Relaxed structures: BaCdBiF

Films of BaCdBiF with (100) faces were cut to different thicknesses. Each has the bulk's composition, and bare surfaces. Indices refer to the conventional cell of the ordered crystal (P4/nmm). The in-plane lattice was held at the bulk's, and all atoms relaxed.

BaCdBiF (P4/nmm), relaxed in PBEsol:
{"group": "P4/nmm", "origin": 2, "cell": {"a": 4.63, "c": 9.645}, "sites": [["Ba", "2c", 0.25, 0.25, 0.6376], ["Bi", "2c", 0.25, 0.25, 0.1949], ["Cd", "2a", 0.25, 0.75, 0], ["F", "2b", 0.25, 0.75, 0.5]]}

BaCdBiF (P4/nmm), relaxed in r2SCAN:
{"group": "P4/nmm", "origin": 2, "cell": {"a": 4.683, "c": 9.837}, "sites": [["Ba", "2c", 0.25, 0.25, 0.6359], ["Bi", "2c", 0.25, 0.25, 0.1919], ["Cd", "2a", 0.25, 0.75, 0], ["F", "2b", 0.25, 0.75, 0.5]]}

BaCdBiF (P4/nmm), relaxed in r2SCAN+D3(BJ):
{"group": "P4/nmm", "origin": 2, "cell": {"a": 4.66, "c": 9.713}, "sites": [["Ba", "2c", 0.25, 0.25, 0.6369], ["Bi", "2c", 0.25, 0.25, 0.1937], ["Cd", "2a", 0.25, 0.75, 0], ["F", "2b", 0.25, 0.75, 0.5]]}

The (100) surface of BaCdBiF (P4/nmm), 4.6 Å film, relaxed in HSE06:
8
Lattice="4.6749 0 0 0 9.9318 0 0 0 15.3149" pbc="T T F"
Bi 0 1.336 5.829
Cd 2.337 9.808 6.691
F 2.337 5.567 6.867
Ba 0 6.634 7.339
Ba 2.337 3.298 7.976
F 0 4.365 8.448
Cd 0 0.124 8.624
Bi 2.337 8.596 9.486

The (100) surface of BaCdBiF (P4/nmm), 4.6 Å film, relaxed in PBEsol:
8
Lattice="4.6299 0 0 0 9.6452 0 0 0 15.3149" pbc="T T F"
Bi 0 1.325 5.823
Cd 2.315 9.522 6.718
F 2.315 5.389 6.851
Ba 0 6.45 7.247
Ba 2.315 3.195 8.068
F 0 4.256 8.464
Cd 0 0.123 8.597
Bi 2.315 8.32 9.492

The (100) surface of BaCdBiF (P4/nmm), 4.6 Å film, relaxed in r2SCAN:
8
Lattice="4.6826 0 0 0 9.8376 0 0 0 15.3149" pbc="T T F"
Bi 0 1.366 5.848
Cd 2.341 9.737 6.702
F 2.341 5.485 6.846
Ba 0 6.563 7.237
Ba 2.341 3.275 8.078
F 0 4.353 8.469
Cd 0 0.101 8.613
Bi 2.341 8.472 9.467

The (100) surface of BaCdBiF (P4/nmm), 6.9 Å film, relaxed in HSE06:
12
Lattice="4.6749 0 0 0 9.9318 0 0 0 17.6299" pbc="T T F"
Bi 0 1.73 6.139
Cd 2.337 0.214 6.686
F 2.337 5.159 6.736
Ba 0 6.161 6.702
Cd 0 0.278 8.815
Ba 2.337 3.398 8.815
F 0 4.789 8.815
Bi 2.337 8.037 8.815
Cd 2.337 0.214 10.944
F 2.337 5.159 10.894
Ba 0 6.161 10.927
Bi 0 1.73 11.491

The (100) surface of BaCdBiF (P4/nmm), 6.9 Å film, relaxed in PBEsol:
12
Lattice="4.6299 0 0 0 9.6452 0 0 0 17.6299" pbc="T T F"
Bi 0 1.718 6.151
Cd 2.315 0.204 6.734
F 2.315 4.996 6.737
Ba 0 5.984 6.695
Cd 0 0.276 8.815
Ba 2.315 3.299 8.815
F 0 4.654 8.815
Bi 2.315 7.756 8.815
Cd 2.315 0.204 10.896
F 2.315 4.996 10.893
Ba 0 5.984 10.935
Bi 0 1.718 11.479

The (100) surface of BaCdBiF (P4/nmm), 6.9 Å film, relaxed in r2SCAN:
12
Lattice="4.6826 0 0 0 9.8376 0 0 0 17.6299" pbc="T T F"
Bi 0 1.728 6.135
Cd 2.341 0.218 6.71
F 2.341 5.095 6.735
Ba 0 6.099 6.68
Cd 0 0.278 8.815
Ba 2.341 3.378 8.815
F 0 4.747 8.815
Bi 2.341 7.939 8.815
Cd 2.341 0.218 10.92
F 2.341 5.095 10.895
Ba 0 6.099 10.95
Bi 0 1.728 11.495

The (100) surface of BaCdBiF (P4/nmm), 9.3 Å film, relaxed in HSE06:
16
Lattice="4.6749 0 0 0 9.9318 0 0 0 19.9448" pbc="T T F"
Bi 0 1.919 6.256
Cd 2.337 0.343 6.608
Ba 0 6.073 6.724
F 2.337 5.125 6.762
Cd 0 0.161 8.737
Bi 2.337 8.114 8.654
Ba 2.337 3.461 8.854
F 0 4.892 8.92
F 2.337 5.04 11.025
Ba 0 6.471 11.091
Cd 2.337 9.771 11.207
Bi 0 1.818 11.291
Ba 2.337 3.859 13.221
F 0 4.806 13.183
Cd 0 9.589 13.337
Bi 2.337 8.012 13.689

The (100) surface of BaCdBiF (P4/nmm), 9.3 Å film, relaxed in PBEsol:
16
Lattice="4.6299 0 0 0 9.6452 0 0 0 19.9448" pbc="T T F"
Bi 0 1.862 6.259
Cd 2.315 0.294 6.676
F 2.315 4.979 6.75
Ba 0 5.93 6.722
Cd 0 0.148 8.749
Bi 2.315 7.817 8.71
Ba 2.315 3.366 8.847
F 0 4.753 8.908
F 2.315 4.892 11.037
Ba 0 6.28 11.097
Bi 0 1.828 11.234
Cd 2.315 9.497 11.196
Ba 2.315 3.715 13.223
F 0 4.667 13.195
Cd 0 9.351 13.269
Bi 2.315 7.783 13.686

The (100) surface of BaCdBiF (P4/nmm), 9.3 Å film, relaxed in r2SCAN:
16
Lattice="4.6826 0 0 0 9.8376 0 0 0 19.9448" pbc="T T F"
Bi 0 1.901 6.237
Cd 2.341 0.335 6.633
F 2.341 5.071 6.746
Ba 0 6.028 6.694
Cd 0 0.156 8.731
Bi 2.341 8.013 8.674
Ba 2.341 3.443 8.848
F 0 4.846 8.908
F 2.341 4.991 11.037
Ba 0 6.395 11.097
Cd 2.341 9.681 11.214
Bi 0 1.825 11.271
F 0 4.766 13.199
Ba 2.341 3.81 13.251
Cd 0 9.503 13.311
Bi 2.341 7.936 13.708

The (100) surface of BaCdBiF (P4/nmm), 9.3 Å film, relaxed in r2SCAN+D3(BJ):
16
Lattice="4.6604 0 0 0 9.7123 0 0 0 19.9448" pbc="T T F"
Bi 0 1.86 6.23
Cd 2.33 0.295 6.645
F 2.33 5.015 6.708
Ba 0 5.986 6.673
Cd 0 0.144 8.738
Bi 2.33 7.879 8.705
Ba 2.33 3.411 8.833
F 0 4.794 8.888
F 2.33 4.918 11.057
Ba 0 6.301 11.112
Bi 0 1.834 11.24
Cd 2.33 9.568 11.207
F 0 4.698 13.237
Ba 2.33 3.726 13.272
Cd 0 9.418 13.3
Bi 2.33 7.852 13.715
